Relaxed crystal structures

BaBe2O3 (P63/mmc), relaxed in r2SCAN+rVV10:
{"group": "P6_3/mmc", "cell": {"a": 5.354, "c": 6.334}, "sites": [["Ba", "2d", "1/3", "2/3", 0.75], ["Be", "2b", 0, 0, 0.25], ["Be", "2c", "1/3", "2/3", 0.25], ["O", "6h", 0.1678, 0.3356, 0.25]]}

BaSiO2Cl2 (P63/mmc), relaxed in r2SCAN+rVV10:
{"group": "P6_3/mmc", "cell": {"a": 5.223, "c": 46.751}, "sites": [["Ba", "4f", "1/3", "2/3", 0.0444], ["Ba", "4e", 0, 0, 0.1325], ["Cl", "4f", "1/3", "2/3", 0.9772], ["Cl", "4e", 0, 0, 0.0661], ["Cl", "4f", "1/3", "2/3", 0.1111], ["Cl", "4f", "1/3", "2/3", 0.8461], ["Si", "4e", 0, 0, 0.2157], ["Si", "4f", "1/3", "2/3", 0.2154], ["O", "12k", 0.1662, 0.3324, 0.2038], ["O", "2b", 0, 0, 0.25], ["O", "2c", "1/3", "2/3", 0.25]]}

BaSiO2Cl2 (P63/mmc), relaxed in r2SCAN+rVV10:
{"group": "P6_3/mmc", "cell": {"a": 5.226, "c": 49.841}, "sites": [["Ba", "4f", "1/3", "2/3", 0.0416], ["Ba", "4e", 0, 0, 0.1244], ["Cl", "4f", "1/3", "2/3", 0.9786], ["Cl", "4e", 0, 0, 0.0621], ["Cl", "4f", "1/3", "2/3", 0.1041], ["Cl", "4f", "1/3", "2/3", 0.8555], ["Si", "4e", 0, 0, 0.2178], ["Si", "4f", "1/3", "2/3", 0.7825], ["O", "12k", 0.8338, 0.6676, 0.2067], ["O", "2b", 0, 0, 0.25], ["O", "2d", "1/3", "2/3", 0.75]]}

Ba5Ru2O9Br2 (P63/mmc), relaxed in r2SCAN+rVV10:
{"group": "P6_3/mmc", "cell": {"a": 5.793, "c": 26.567}, "sites": [["Ba", "2b", 0, 0, 0.25], ["Ba", "4f", "1/3", "2/3", 0.8266], ["Ba", "4f", "1/3", "2/3", 0.0815], ["Ru", "4f", "1/3", "2/3", 0.1992], ["Br", "4f", "1/3", "2/3", 0.953], ["O", "6h", 0.4883, 0.9766, 0.25], ["O", "12k", 0.1782, 0.3564, 0.1597]]}
